Relaxed surfaces of InGaP2 (P-4m2)

Miller indices refer to the conventional cell with roughly a = 4.0 Å, c = 5.8 Å. A slab's termination, or an adsorbate's site, needn't be the most stable one. Unless it was free, the lattice is the bulk crystal's, which may come from another functional.

A (100) slab (4 Ga, 4 In and 8 P atoms), relaxed in r2SCAN with the first 8 atoms held:
16
Lattice="4.002 0 0 0 5.7178 0 0 0 28.3469" pbc="T T F"
Ga 2.001 2.859 11.172
P 0 4.166 11.172
In 0 0 13.173
P 2.001 1.552 13.173
Ga 2.001 2.859 15.174
P 0 4.166 15.174
In 0 0 17.175
P 2.001 1.552 17.175
P 0 4.255 6.926
Ga 2.001 3.217 7.618
In 0 5.667 9.077
P 2.001 1.505 9.212
Ga 2.001 2.829 19.219
P 0 4.147 19.197
In 0 0.37 20.778
P 2.001 1.73 21.319

A (112) slab (7 Ga, 7 In and 14 P atoms), relaxed in r2SCAN:
28
Lattice="5.6597 0 0 0 8.0452 0 0 0 26.579" pbc="T T F"
P 4.303 1.949 6.97
P 4.051 6.206 7.153
In 5.359 4.123 7.633
Ga 5.34 0.015 7.731
In 2.926 2.075 9.136
Ga 2.909 6.087 9.235
P 1.503 8.016 9.197
P 1.502 4.17 9.374
P 4.321 6.031 11.184
In 0.067 0.101 11.301
P 4.28 2.182 11.331
Ga 0.064 4.091 11.301
P 1.494 4.038 13.203
Ga 2.907 2.114 13.289
In 2.916 6.137 13.289
P 1.494 0.191 13.376
P 4.28 2.046 15.248
Ga 0.064 0.137 15.278
In 0.067 4.128 15.278
P 4.321 6.242 15.395
P 1.502 0.058 17.205
Ga 2.909 6.186 17.344
In 2.926 2.153 17.443
P 1.503 4.258 17.382
Ga 5.34 4.214 18.848
In 5.359 0.106 18.946
P 4.051 6.067 19.426
P 4.303 2.28 19.609

A (001) slab (6 Ga, 6 In and 12 P atoms), relaxed in r2SCAN:
24
Lattice="5.6597 0 0 0 5.6597 0 0 0 31.4935" pbc="T T F"
Ga 2.83 0 8.273
P 4.373 1.543 8.376
P 1.287 4.117 8.376
In 0 0 10.017
In 2.83 2.83 10.017
P 1.41 1.419 11.58
P 4.249 4.24 11.58
Ga 2.83 0 12.883
Ga 0 2.83 12.893
P 4.243 1.413 14.196
P 1.417 4.247 14.196
In 0 0 15.747
In 2.83 2.83 15.747
P 1.413 1.417 17.297
P 4.247 4.243 17.297
Ga 2.83 0 18.6
Ga 0 2.83 18.61
P 4.24 1.41 19.913
P 1.419 4.249 19.913
In 0 0 21.476
In 2.83 2.83 21.476
P 1.543 1.287 23.118
P 4.117 4.373 23.118
Ga 0 2.83 23.221

A (210) slab (14 Ga, 14 In and 28 P atoms), relaxed in r2SCAN:
56
Lattice="8.9487 0 0 0 11.4357 0 0 0 26.8682" pbc="T T F"
P 2.579 10.623 7.343
P 3.842 0.965 7.861
P 4.266 7.21 7.861
Ga 6.388 8.025 7.863
In 8.278 6.215 8.299
In 0.389 11.094 8.384
P 7.15 4.048 8.764
Ga 2.927 8.799 8.968
P 7.176 9.962 8.971
Ga 2.762 2.326 9.381
In 5.318 5.633 9.642
In 5.312 0.099 9.789
P 0.989 7.448 9.767
P 0.684 1.567 9.987
Ga 7.921 3.073 10.738
P 3.557 4.105 10.704
Ga 8.076 8.609 10.802
P 3.683 9.927 10.886
In 1.767 5.757 11.519
P 6.228 1.619 11.606
P 6.246 7.232 11.568
In 1.814 11.417 11.723
P 8.943 4.231 12.521
Ga 4.447 2.855 12.559
Ga 4.546 8.574 12.585
P 8.928 9.916 12.588
In 7.134 0.082 13.43
In 7.184 5.8 13.438
P 2.702 7.271 13.367
P 2.668 1.553 13.501
Ga 0.824 2.856 14.283
P 5.39 4.198 14.28
Ga 0.923 8.573 14.309
P 5.375 9.949 14.347
In 3.555 5.699 15.146
In 3.603 0.039 15.349
P 8.072 1.514 15.3
P 8.09 7.337 15.262
P 1.687 4.209 15.982
Ga 6.242 2.891 16.066
Ga 6.397 8.791 16.13
P 1.812 9.823 16.165
P 4.685 7.285 16.881
P 4.38 1.73 17.102
In 0.057 5.817 17.079
In 0.051 11.351 17.226
Ga 2.607 8.044 17.487
Ga 2.442 3.082 17.901
P 7.142 4.244 17.897
P 7.167 9.766 18.104
In 4.981 5.376 18.485
In 6.04 0.497 18.569
P 1.103 1.492 19.007
Ga 7.93 2.307 19.005
P 1.527 6.682 19.007
P 2.79 4.905 19.525
